Relaxed structures: I4/mmm Rb2CaH4(001) on P-3m1 ZrS2(0001)

3 cells of Rb2CaH4(001) on 5 of ZrS2(0001), with [1-10] along [1-100]; the film is strained by +1.0% and −2.8% in the plane and +0.4% along its normal. The learned potential PET-MAD placed the film on the substrate, for up to three pairs of terminations. DFT then relaxed up to 6 Å on each side of the interface, with the rest of the substrate held and the rest of the film rigid, and the same atoms of each slab alone.

The interface (9 Ca, 36 H, 18 Rb, 40 S and 20 Zr atoms), relaxed in r2SCAN+rVV10:
123
Lattice="0 6.3703 0 -9.1947 -3.1851 0 0 0 56" pbc="T T F"
S -7.357 -2.131 6.569
S -5.518 1.054 6.569
S -1.84 1.054 6.569
S -3.679 4.239 6.569
S -0.001 4.239 6.569
Zr -7.359 -0.013 8.008
Zr -3.682 -0.012 8.008
Zr -5.521 3.173 8.008
Zr -1.843 3.173 8.008
Zr -0.004 6.358 8.008
S -5.517 -1.066 9.441
S -7.356 2.12 9.441
S -3.678 2.12 9.441
S 0 2.119 9.441
S -1.839 5.305 9.441
S -7.356 -2.123 12.363
S -5.517 1.062 12.363
S -1.839 1.062 12.363
S -3.678 4.247 12.363
S 0 4.247 12.363
Zr -7.356 0 13.804
Zr -3.678 0 13.804
Zr 0 0 13.804
Zr -5.517 3.185 13.804
Zr -1.839 3.185 13.804
S -5.517 -1.062 15.245
S -7.356 2.123 15.245
S -3.678 2.123 15.245
S 0 2.123 15.245
S -1.839 5.309 15.245
S -7.356 -2.123 18.22
S -5.517 1.062 18.22
S -1.839 1.062 18.22
S -3.678 4.247 18.22
S 0 4.247 18.22
Zr -7.356 0 19.661
Zr -3.678 0 19.661
Zr 0 0 19.661
Zr -5.517 3.185 19.661
Zr -1.839 3.185 19.661
S -5.517 -1.062 21.101
S -7.356 2.123 21.101
S -3.678 2.123 21.101
S 0 2.123 21.101
S -1.839 5.309 21.101
S -7.364 -2.143 24.086
S -5.524 1.039 24.081
S -1.839 1.041 24.086
S -3.679 4.225 24.08
S -0.004 4.232 24.088
Zr -7.358 -0.019 25.522
Zr -3.682 -0.015 25.515
Zr -5.519 3.17 25.514
Zr -1.843 3.166 25.521
Zr -0.003 6.348 25.528
S -5.512 -1.073 26.978
S -7.353 2.102 26.985
S -3.686 2.113 26.977
S -0.002 2.1 26.976
S -1.846 5.287 26.985
Rb -3.115 0.49 30.047
Rb -6.193 3.681 30.044
Rb -0.055 3.752 30.031
H -6.18 0.515 30.052
H -0.059 0.494 30.06
H -3.128 3.704 30.05
Ca -6.186 0.503 32.338
Ca -0.057 0.51 32.339
Ca -3.122 3.688 32.338
H -7.717 -1.088 32.354
H -4.656 -1.091 32.358
H -7.721 2.097 32.355
H -4.653 2.095 32.356
H -1.592 2.097 32.356
H -1.589 5.282 32.355
Rb -3.122 0.503 34.516
Rb -6.187 3.688 34.516
Rb -0.057 3.688 34.516
H -6.187 0.503 34.64
H -0.057 0.503 34.64
H -3.122 3.688 34.64
H -3.122 0.503 37.406
H -6.187 3.688 37.406
H -0.057 3.688 37.406
Rb -6.187 0.503 37.529
Rb -0.057 0.503 37.529
Rb -3.122 3.688 37.529
H -7.719 -1.089 39.718
H -4.654 -1.089 39.718
Ca -3.122 0.503 39.718
H -7.719 2.096 39.718
H -4.654 2.096 39.718
H -1.589 2.096 39.718
Ca -6.187 3.688 39.718
Ca -0.057 3.688 39.718
H -1.589 5.281 39.718
Rb -6.187 0.503 41.906
Rb -0.057 0.503 41.906
Rb -3.122 3.688 41.906
H -3.122 0.503 42.029
H -6.187 3.688 42.029
H -0.057 3.688 42.029
H -6.187 0.503 44.795
H -0.057 0.503 44.795
H -3.122 3.688 44.795
Rb -3.122 0.503 44.919
Rb -6.187 3.688 44.919
Rb -0.057 3.688 44.919
H -7.717 -1.084 47.084
H -4.657 -1.088 47.083
Ca -6.184 0.507 47.103
Ca -0.054 0.507 47.103
H -7.721 2.097 47.083
H -4.652 2.101 47.084
H -1.592 2.097 47.083
Ca -3.119 3.692 47.103
H -1.587 5.286 47.084
Rb -3.121 0.498 49.3
Rb -6.186 3.683 49.3
Rb -0.056 3.683 49.3
H -6.179 0.499 49.396
H -0.049 0.499 49.396
H -3.114 3.684 49.396

The strained slab of I4/mmm Rb2CaH4(001) alone (9 Ca, 36 H and 18 Rb atoms), relaxed in r2SCAN+rVV10:
63
Lattice="0 6.3703 0 -9.1947 -3.1851 0 0 0 33.6" pbc="T T F"
H -6.183 0.484 7.121
H -0.054 0.486 7.125
H -3.111 3.677 7.123
Rb -3.119 0.481 7.21
Rb -6.186 3.686 7.211
Rb -0.059 3.682 7.206
H -7.719 -1.101 9.441
H -4.66 -1.102 9.434
Ca -6.189 0.493 9.42
Ca -0.056 0.492 9.421
H -7.72 2.09 9.436
H -4.651 2.081 9.437
H -1.588 2.089 9.441
Ca -3.122 3.677 9.419
H -1.59 5.271 9.435
Rb -3.122 0.491 11.6
Rb -6.187 3.676 11.6
Rb -0.057 3.676 11.6
H -6.187 0.491 11.723
H -0.057 0.491 11.723
H -3.122 3.676 11.723
H -3.122 0.491 14.489
H -6.187 3.676 14.489
H -0.057 3.676 14.489
Rb -6.187 0.491 14.612
Rb -0.057 0.491 14.612
Rb -3.122 3.676 14.612
H -7.719 -1.102 16.801
H -4.654 -1.102 16.801
Ca -3.122 0.491 16.801
H -7.719 2.083 16.801
H -4.654 2.083 16.801
H -1.59 2.084 16.801
Ca -6.187 3.676 16.801
Ca -0.057 3.676 16.801
H -1.59 5.269 16.801
Rb -6.187 0.491 18.989
Rb -0.057 0.491 18.989
Rb -3.122 3.676 18.989
H -3.122 0.491 19.113
H -6.187 3.676 19.113
H -0.057 3.676 19.113
H -6.187 0.491 21.878
H -0.057 0.491 21.878
H -3.122 3.676 21.878
Rb -3.122 0.491 22.002
Rb -6.187 3.676 22.002
Rb -0.057 3.676 22.002
H -7.717 -1.096 24.168
H -4.657 -1.101 24.166
Ca -6.184 0.495 24.186
Ca -0.054 0.495 24.186
H -7.722 2.085 24.166
H -4.652 2.089 24.168
H -1.592 2.084 24.166
Ca -3.119 3.68 24.186
H -1.587 5.274 24.168
Rb -3.121 0.486 26.383
Rb -6.186 3.671 26.383
Rb -0.056 3.671 26.383
H -6.179 0.487 26.479
H -0.049 0.487 26.479
H -3.114 3.672 26.479
